Relaxed point defects in ZnSnAsP (I212121)

Each is one defect in a periodic cell, named by the atoms that it adds and removes. Nearby atoms may have rearranged, and its site needn't be the most stable one. Unless it was free, the lattice is the bulk crystal's, which may come from another functional.

One interstitial Se atom (As12P12SeSn12Zn12, charge -2), loosely relaxed in r2SCAN:
49
Lattice="-2.8685 -8.6489 -5.7786 2.8685 -8.6489 5.7786 -11.4738 0 0" pbc="T T T"
P -12.916 -8.619 -5.752
Sn -11.568 -10.393 -4.488
Sn -5.685 -9.958 -4.471
Se -9.259 -9.156 -4.513
Zn -2.832 -7.243 -4.405
As -7.373 -11.38 -3.017
As -7.323 -5.878 -3.009
As -4.081 -8.678 -2.87
As -1.702 -11.653 -2.837
As -1.59 -5.818 -2.82
As -10.495 -9.162 -2.214
Sn -5.788 -12.871 -1.538
Sn -5.652 -7.173 -1.465
Zn -8.748 -4.535 -1.532
Sn -11.379 -12.866 -1.395
Zn -2.868 -4.309 -1.355
Zn -2.848 -10.118 -1.3
Zn -8.475 -10.061 -1.215
Sn -11.623 -7.211 -1.17
P -7.1 -14.475 -0.068
P -7.354 -3.403 -0.12
P -1.286 -14.409 0.038
P -4.315 -11.456 -0.008
P -7.052 -8.672 -0.012
P -10.07 -5.666 0.026
P -4.266 -5.673 0.045
P -1.406 -2.955 -0.033
P -9.936 -11.406 0.09
P -1.558 -8.803 0.168
Zn -5.271 -15.711 0.836
Zn -5.717 -10.109 1.345
Zn -5.791 -4.365 1.331
Zn -0.069 -4.354 1.332
Sn -2.843 -12.952 1.439
Zn -0.009 -10.116 1.398
Sn -8.493 -7.135 1.378
Sn -8.607 -13.075 1.454
Sn -2.986 -7.296 1.57
As -7.032 -11.563 2.842
As -10.1 -8.582 2.759
As -1.322 -5.757 2.863
As -1.318 -11.506 2.957
As -4.531 -8.764 2.998
As -6.946 -5.768 2.989
Sn -8.603 -10.068 4.297
Zn 0.367 -6.941 4.253
Zn -5.706 -7.271 4.517
Sn -2.925 -10.139 4.59
P -0.945 -8.428 5.382

One interstitial Se atom (As12P12SeSn12Zn12), relaxed in r2SCAN:
49
Lattice="-2.8685 -8.6489 -5.7786 2.8685 -8.6489 5.7786 -11.4738 0 0" pbc="T T T"
Zn -8.605 -7.235 -4.472
Sn -11.375 -10.381 -4.272
Sn -5.76 -10.078 -4.327
Zn -3.207 -6.896 -4.066
As -7.326 -11.538 -2.873
As -9.913 -8.671 -2.948
As -7.361 -5.806 -2.896
As -1.639 -11.599 -2.826
As -4.164 -8.686 -2.823
As -1.607 -5.62 -2.749
Sn -11.484 -7.209 -1.458
Sn -11.512 -13.018 -1.367
Sn -5.617 -12.88 -1.44
Zn -8.663 -10.098 -1.361
Sn -5.781 -7.239 -1.397
Zn -2.794 -10.062 -1.302
Zn -8.597 -4.376 -1.345
Zn -2.962 -4.259 -1.265
P -7.02 -14.447 -0.083
P -4.311 -17.225 -0.001
P -10.043 -11.481 0.008
P -4.306 -11.301 0.022
P -7.237 -8.764 0.007
P -1.348 -8.761 0.008
P -4.272 -5.759 -0.015
P -10.04 -5.704 -0.006
P -7.059 -3.114 -0.041
Se -10.068 -16.06 0.112
P -1.58 -14.432 0.078
P -1.505 -3.045 0.103
Sn -8.599 -13.084 1.344
Zn -5.592 -4.329 1.269
Zn -5.828 -10.081 1.37
Zn 0.044 -10.115 1.384
Sn -2.82 -7.262 1.408
Zn 0.008 -4.385 1.353
Sn -2.975 -12.881 1.461
Sn -8.626 -7.232 1.452
As -7.069 -5.605 2.73
As -7.034 -11.681 2.802
As -1.313 -11.504 2.907
As -4.499 -8.618 2.858
As -1.248 -5.799 2.895
As 1.285 -8.678 2.958
Zn -5.515 -6.799 4.119
Sn -8.713 -10.375 4.275
Sn -2.92 -10.071 4.353
Zn -0.013 -7.221 4.475
P -6.625 -9.425 5.221

One interstitial Se atom (As12P12SeSn12Zn12, charge -1, atomic moments summing to 0.5 μB), loosely relaxed in r2SCAN:
49
Lattice="-2.8685 -8.6489 -5.7786 2.8685 -8.6489 5.7786 -11.4738 0 0" pbc="T T T"
Zn -8.604 -7.242 -4.499
Sn -11.386 -10.378 -4.36
Sn -5.749 -10.051 -4.326
Zn -3.185 -6.832 -4.108
As -9.928 -8.677 -2.978
As -1.639 -11.589 -2.881
As -7.303 -11.522 -2.865
As -7.364 -5.814 -2.911
As -4.155 -8.635 -2.839
As -1.703 -5.569 -2.611
Sn -5.541 -12.88 -1.5
Sn -11.524 -7.203 -1.481
Sn -11.52 -12.982 -1.366
Zn -8.678 -10.08 -1.379
Sn -5.786 -7.229 -1.389
Zn -8.605 -4.353 -1.389
Zn -2.79 -10.049 -1.342
Zn -3.062 -4.259 -1.135
P -6.886 -14.403 -0.132
P -10.019 -5.71 -0.055
P -4.309 -17.23 -0.021
P -1.586 -14.437 0.035
P -10.063 -11.431 -0.009
P -4.278 -11.299 0.005
P -7.236 -8.773 0.001
P -1.35 -8.776 -0.005
P -7.042 -3.162 -0.041
P -4.35 -5.771 0.08
P -1.522 -3.028 0.105
Se -9.751 -16.032 0.504
Sn -8.677 -13.176 1.287
Zn 0.035 -4.385 1.279
Sn -2.969 -12.901 1.45
Zn -5.836 -10.12 1.366
Zn 0.021 -10.122 1.377
Sn -2.824 -7.287 1.4
Sn -8.63 -7.23 1.434
Zn -5.65 -4.357 1.389
As -7.091 -11.705 2.768
As -1.209 -5.8 2.801
As -7.078 -5.693 2.845
As -1.31 -11.535 2.918
As 1.261 -8.671 2.931
As -4.5 -8.648 2.862
Zn -5.468 -6.848 4.213
Sn -8.739 -10.358 4.256
Sn -2.917 -10.099 4.354
Zn -0.043 -7.209 4.437
P -6.669 -9.351 5.165
